Relaxed surfaces of Ac2O3 (Cmcm)

Miller indices refer to the conventional cell with roughly a = 4.0 Å, b = 14.9 Å, c = 12.5 Å. A slab's termination, or an adsorbate's site, needn't be the most stable one. Unless it was free, the lattice is the bulk crystal's, which may come from another functional.

A (021) slab (16 Ac and 24 O atoms), relaxed in r2SCAN:
40
Lattice="4.007 0 0 2.0035 14.4885 0 0 0 28.2553" pbc="T T F"
O 2.003 13.189 8.352
O 4.007 6.207 8.589
Ac 4.007 12.052 9.057
Ac 2.003 4.989 9.319
Ac 4.007 0.866 9.533
O 2.003 10.13 9.611
Ac 4.007 8.315 9.707
O 4.007 3.309 9.862
O 4.007 14.293 10.166
O 2.003 7.154 10.495
O 4.007 11.749 11.506
O 2.003 4.653 11.81
O 4.007 0.951 12.024
O 4.007 8.529 12.327
Ac 2.003 10.551 12.282
Ac 4.007 3.404 12.438
Ac 4.007 13.968 12.642
Ac 2.003 6.848 12.837
O 2.003 12.763 13.598
O 4.007 5.646 14.003
O 2.003 2.441 14.253
O 2.003 9.812 14.658
Ac 4.007 1.238 15.418
Ac 4.007 8.607 15.613
Ac 2.003 4.682 15.818
O 4.007 14.046 15.929
Ac 2.003 12.024 15.973
O 2.003 7.136 16.232
O 4.007 3.433 16.446
O 4.007 10.826 16.749
O 4.007 0.933 17.761
O 4.007 8.282 18.089
O 2.003 4.777 18.393
Ac 4.007 14.26 18.548
O 2.003 12.445 18.644
Ac 2.003 7.221 18.722
Ac 4.007 3.097 18.936
Ac 4.007 10.523 19.198
O 2.003 1.88 19.666
O 2.003 9.386 19.903

A (113) slab (32 Ac and 48 O atoms), relaxed in r2SCAN:
80
Lattice="7.6503 0 0 3.1481 17.0292 0 0 0 26.891" pbc="T T F"
O 4.561 16.558 7.938
O 7.589 3.489 8.279
Ac 3.866 14.333 8.509
Ac 7.218 1.049 8.592
O 6.203 7.444 8.601
O 9.509 15.737 8.9
Ac 5.879 5.045 9.024
O 4.455 11.582 9.111
Ac 3.297 0.098 9.226
O 4.288 2.673 9.25
Ac 4.365 8.783 9.201
Ac 1.977 4.026 9.441
O 3.364 6.452 9.502
O 8.785 10.529 9.662
O 5.978 14.624 9.699
O 1.527 1.611 9.898
Ac 8.13 8.163 9.931
Ac 6.73 11.898 10.065
O 7.954 5.64 10.333
O 6.182 9.527 10.528
O 3.394 13.991 10.802
O 6.513 0.913 10.926
Ac 2.815 11.587 11.068
O 5.256 4.861 11.364
Ac 9.147 15.446 11.367
O 3.459 8.837 11.561
O 8.299 13.03 11.592
O 6.497 16.975 11.728
Ac 4.782 2.47 11.76
Ac 3.366 6.245 11.99
O 2.35 3.818 12.054
Ac 5.35 14.611 12.105
Ac 0.89 1.419 12.243
O 7.918 7.983 12.361
O 5.399 12.01 12.428
Ac 7.216 5.523 12.771
O 3.562 16.104 12.764
Ac 5.767 9.293 12.908
O 6.92 3.024 13.107
O 5.229 6.949 13.377
O 2.421 11.303 13.514
O 8.381 15.228 13.784
Ac 1.883 8.959 13.983
O 4.088 2.147 14.127
Ac 8.084 12.728 14.12
O 2.251 6.241 14.463
O 7.382 10.268 14.53
Ac 6.76 16.832 14.648
Ac 2.301 3.64 14.786
O 5.301 14.434 14.837
Ac 4.284 12.006 14.901
Ac 10.519 15.781 15.131
O 1.154 1.277 15.163
O 7.002 5.222 15.299
O 4.192 9.414 15.33
Ac 6.153 2.806 15.524
O 10.044 13.39 15.527
Ac 4.835 6.664 15.823
O 5.64 0.31 15.965
O 4.256 4.26 16.089
O 9.119 8.725 16.363
O 7.347 12.611 16.558
Ac 8.57 6.353 16.826
Ac 7.171 10.088 16.96
O 6.124 16.641 16.993
O 1.672 3.627 17.192
O 6.516 7.722 17.229
O 4.286 11.799 17.389
Ac 5.673 14.226 17.45
O 3.362 15.578 17.641
Ac 1.205 1.124 17.665
Ac 3.285 9.468 17.69
O 3.195 6.669 17.78
Ac 9.422 13.207 17.867
O 5.791 2.514 17.991
Ac 4.934 0.173 18.299
O 9.097 10.807 18.29
Ac 3.784 3.918 18.382
O 7.711 14.762 18.612
O 3.089 1.694 18.953

A (112) slab (32 Ac and 48 O atoms), relaxed in r2SCAN with the first 32 atoms held:
80
Lattice="7.6503 0 0 2.0987 14.6704 0 0 0 29.1647" pbc="T T F"
O 5.815 5.156 12.18
Ac 3.679 6.56 12.369
O 8.02 8.686 12.631
Ac 4.728 14.343 12.646
O 0.243 1.033 12.729
Ac 5.067 2.842 12.949
Ac 6.036 10.189 12.93
O 3.083 4.345 13.248
O 3.209 11.998 13.15
Ac 8.474 13.359 13.232
Ac 7.425 6.471 13.51
O 5.289 7.875 13.699
O 4.765 0.465 13.82
Ac 2.242 9.637 13.819
O 8.02 11.124 14.144
O 7.894 3.843 14.472
O 2.16 7.149 14.693
O 4.132 14.538 15.021
Ac 7.811 1.355 15.345
O 5.289 10.527 15.344
O 4.765 3.117 15.466
Ac 2.629 4.521 15.655
O 6.971 6.647 15.917
Ac 3.679 12.304 15.932
O 8.943 13.664 16.015
Ac 4.018 0.803 16.235
Ac 4.987 8.15 16.216
O 2.16 9.96 16.436
O 2.033 2.307 16.534
Ac 7.425 11.32 16.518
Ac 6.375 4.433 16.796
O 4.239 5.837 16.985
O 2.416 7.646 8.423
O 4.213 3.865 8.513
Ac 2.316 5.243 8.84
O 5.459 0.026 8.867
O 6.643 7.219 9.098
Ac 4.58 8.414 9.134
Ac 3.75 1.649 9.384
O 8.925 10.805 9.547
O 1.283 2.991 9.561
Ac 6.102 4.861 9.734
Ac 7.103 12.428 9.714
Ac 7.502 0.762 9.938
O 4.155 6.207 10.055
Ac 8.518 8.477 10.061
O 5.544 10.471 10.09
O 4.265 14.036 10.079
O 5.878 2.481 10.599
Ac 3.254 11.676 10.593
O 9.069 13.283 10.918
O 1.31 5.8 11.118
O 3.224 9.023 11.373
O 3.136 1.9 11.727
Ac 1.22 3.372 12.074
O 6.418 12.568 12.083
Ac 1.184 7.621 17.09
O 5.734 13.094 17.081
O 6.918 9.093 17.438
O 6.83 1.969 17.792
O 1.093 5.192 18.047
O 3.084 12.379 18.246
O 4.176 8.511 18.565
Ac 8.899 13.987 18.572
O 4.51 0.522 19.074
Ac 1.536 2.515 19.104
O 5.898 4.785 19.11
O 7.887 11.626 19.085
Ac 2.552 10.23 19.227
Ac 3.952 6.131 19.431
Ac 5.049 13.235 19.45
O 1.129 0.187 19.618
O 8.771 8.001 19.603
Ac 6.304 9.343 19.78
Ac 5.474 2.578 20.031
O 3.41 3.773 20.067
Ac 7.738 5.749 20.324
O 4.594 10.967 20.297
O 7.638 3.346 20.742
O 5.841 7.127 20.652

A (041) slab (24 Ac and 36 O atoms), relaxed in r2SCAN:
60
Lattice="4.007 0 0 2.0035 26.0024 0 0 0 29.5978" pbc="T T F"
O 4.007 2.781 8.159
Ac 2.003 1.326 8.585
O 2.003 25.827 8.992
Ac 4.007 4.49 9.73
O 2.003 9.586 9.71
O 2.003 6.333 10.141
Ac 4.007 8.284 10.085
O 2.003 3.204 10.274
O 2.003 0.472 11.034
Ac 2.003 25.182 11.182
Ac 2.003 11.356 11.394
O 4.007 10.186 11.741
O 2.003 16.739 11.813
Ac 4.007 15.36 12.244
O 4.007 4.065 12.418
O 4.007 7.394 12.382
O 2.003 13.659 12.357
Ac 2.003 2.372 12.466
O 4.007 23.63 12.647
Ac 2.003 6.038 12.812
O 4.007 0.814 13.27
Ac 2.003 18.496 13.359
Ac 2.003 22.243 13.484
O 4.007 20.398 13.632
O 2.003 10.839 13.836
O 4.007 17.242 13.902
Ac 4.007 9.23 14.046
O 2.003 7.841 14.65
O 4.007 14.499 14.58
Ac 4.007 25.502 14.715
O 2.003 4.737 14.948
Ac 2.003 13.079 14.882
O 2.003 24.082 15.017
Ac 4.007 3.348 15.552
O 2.003 21.339 15.695
O 2.003 1.74 15.761
O 2.003 18.183 15.966
Ac 4.007 16.338 16.113
Ac 4.007 20.085 16.239
O 4.007 11.765 16.327
Ac 2.003 6.541 16.785
O 2.003 14.951 16.951
Ac 2.003 10.206 17.132
O 4.007 5.185 17.216
O 4.007 8.514 17.18
O 4.007 24.922 17.241
Ac 2.003 23.222 17.354
O 4.007 21.843 17.785
O 4.007 2.393 17.857
Ac 2.003 1.222 18.203
Ac 4.007 13.399 18.415
O 2.004 12.106 18.564
O 2.003 9.375 19.324
Ac 4.007 4.295 19.513
O 2.003 6.246 19.457
O 2.003 2.992 19.888
Ac 4.007 8.089 19.867
O 4.007 12.754 20.606
Ac 2.004 11.253 21.012
O 4.007 9.798 21.439
